Relaxed structures: Sc3HfPt12

One point defect at a time was put into Sc3HfPt12: Sc vacancy (site 1 of 2); Pt-on-Sc antisite (site 2 of 2); Pt vacancy (site 1 of 5). The perfect cell has 32 atoms. Its lattice was held, and the atoms relaxed.

Sc3HfPt12 (P4/mmm), relaxed in r2SCAN (VASP):
{"group": "P4/mmm", "cell": {"a": 3.988, "c": 15.948}, "sites": [["Hf", "1b", 0, 0, 0.5], ["Pt", "1c", 0.5, 0.5, 0], ["Pt", "1d", 0.5, 0.5, 0.5], ["Pt", "2h", 0.5, 0.5, 0.2502], ["Pt", "4i", 0, 0.5, 0.1247], ["Pt", "4i", 0, 0.5, 0.3755], ["Sc", "1a", 0, 0, 0], ["Sc", "2g", 0, 0, 0.248]]}

Sc3HfPt12 (P4/mmm), relaxed in PBEsol (VASP):
{"group": "P4/mmm", "cell": {"a": 3.959, "c": 15.828}, "sites": [["Hf", "1b", 0, 0, 0.5], ["Pt", "1c", 0.5, 0.5, 0], ["Pt", "1d", 0.5, 0.5, 0.5], ["Pt", "2h", 0.5, 0.5, 0.2499], ["Pt", "4i", 0, 0.5, 0.1247], ["Pt", "4i", 0, 0.5, 0.3751], ["Sc", "1a", 0, 0, 0], ["Sc", "2g", 0, 0, 0.248]]}

A neutral Sc vacancy (site 1 of 2) in Sc3HfPt12 (P4/mmm), 32-atom cell, relaxed in r2SCAN (VASP):
{"group": "I4/mmm", "cell": {"a": 5.64, "c": 31.895}, "sites": [["Hf", "4e", 0, 0, 0.2497], ["Pt", "4c", 0, 0.5, 0], ["Pt", "4d", 0, 0.5, 0.25], ["Pt", "8g", 0, 0.5, 0.1238], ["Pt", "16m", 0.246, 0.246, 0.06], ["Pt", "16m", 0.2495, 0.2495, 0.3129], ["Sc", "2b", 0, 0, 0.5], ["Sc", "4e", 0, 0, 0.1232], ["Sc", "4e", 0, 0, 0.38]]}

A neutral Sc vacancy (site 1 of 2) in Sc3HfPt12 (P4/mmm), 32-atom cell, relaxed in PBEsol (VASP):
{"group": "I4/mmm", "cell": {"a": 5.598, "c": 31.656}, "sites": [["Hf", "4e", 0, 0, 0.2497], ["Pt", "4c", 0, 0.5, 0], ["Pt", "4d", 0, 0.5, 0.25], ["Pt", "8g", 0, 0.5, 0.1237], ["Pt", "16m", 0.2462, 0.2462, 0.06], ["Pt", "16m", 0.2496, 0.2496, 0.3131], ["Sc", "2b", 0, 0, 0.5], ["Sc", "4e", 0, 0, 0.123], ["Sc", "4e", 0, 0, 0.38]]}

A neutral Pt-on-Sc antisite (site 2 of 2) in Sc3HfPt12 (P4/mmm), 32-atom cell, relaxed in r2SCAN (VASP):
{"group": "I4mm", "cell": {"a": 5.64, "c": 31.895}, "sites": [["Hf", "2a", 0, 0, 0.2508], ["Hf", "2a", 0, 0, 0.7485], ["Pt", "2a", 0, 0, 0.1246], ["Pt", "4b", 0, 0.5, 0.1248], ["Pt", "4b", 0, 0.5, 0.2501], ["Pt", "4b", 0, 0.5, 0.375], ["Pt", "4b", 0, 0.5, 0.4999], ["Pt", "8c", 0.249, 0.249, 0.0622], ["Pt", "8c", 0.2493, 0.2493, 0.188], ["Pt", "8c", 0.2499, 0.2499, 0.8123], ["Pt", "8c", 0.25, 0.25, 0.9376], ["Sc", "2a", 0, 0, 0.3757], ["Sc", "2a", 0, 0, 0.5011], ["Sc", "2a", 0, 0, 0.6241], ["Sc", "2a", 0, 0, 0.8761], ["Sc", "2a", 0, 0, 0.9992]]}

A neutral Pt-on-Sc antisite (site 2 of 2) in Sc3HfPt12 (P4/mmm), 32-atom cell, relaxed in PBEsol (VASP):
{"group": "I4mm", "cell": {"a": 5.598, "c": 31.656}, "sites": [["Hf", "2a", 0, 0, 0.2506], ["Hf", "2a", 0, 0, 0.7487], ["Pt", "2a", 0, 0, 0.1244], ["Pt", "4b", 0, 0.5, 0.1247], ["Pt", "4b", 0, 0.5, 0.2501], ["Pt", "4b", 0, 0.5, 0.3751], ["Pt", "4b", 0, 0.5, 0.4999], ["Pt", "8c", 0.2491, 0.2491, 0.0622], ["Pt", "8c", 0.2493, 0.2493, 0.1878], ["Pt", "8c", 0.2499, 0.2499, 0.9376], ["Pt", "8c", 0.25, 0.25, 0.8125], ["Sc", "2a", 0, 0, 0.3759], ["Sc", "2a", 0, 0, 0.501], ["Sc", "2a", 0, 0, 0.624], ["Sc", "2a", 0, 0, 0.8761], ["Sc", "2a", 0, 0, 0.9993]]}

A neutral Pt vacancy (site 1 of 5) in Sc3HfPt12 (P4/mmm), 32-atom cell, relaxed in r2SCAN (VASP):
{"group": "I4/mmm", "cell": {"a": 5.64, "c": 31.895}, "sites": [["Hf", "4d", 0, 0.5, 0.25], ["Pt", "2b", 0, 0, 0.5], ["Pt", "4e", 0, 0, 0.1243], ["Pt", "4e", 0, 0, 0.2498], ["Pt", "4e", 0, 0, 0.3747], ["Pt", "16m", 0.248, 0.248, 0.0617], ["Pt", "16m", 0.2498, 0.2498, 0.3123], ["Sc", "4c", 0, 0.5, 0], ["Sc", "8g", 0, 0.5, 0.1234]]}

A neutral Pt vacancy (site 1 of 5) in Sc3HfPt12 (P4/mmm), 32-atom cell, relaxed in PBEsol (VASP):
{"group": "I4/mmm", "cell": {"a": 5.598, "c": 31.656}, "sites": [["Hf", "4d", 0, 0.5, 0.25], ["Pt", "2b", 0, 0, 0.5], ["Pt", "4e", 0, 0, 0.1242], ["Pt", "4e", 0, 0, 0.2498], ["Pt", "4e", 0, 0, 0.3749], ["Pt", "16m", 0.2481, 0.2481, 0.0617], ["Pt", "16m", 0.2499, 0.2499, 0.3125], ["Sc", "4c", 0, 0.5, 0], ["Sc", "8g", 0, 0.5, 0.1233]]}
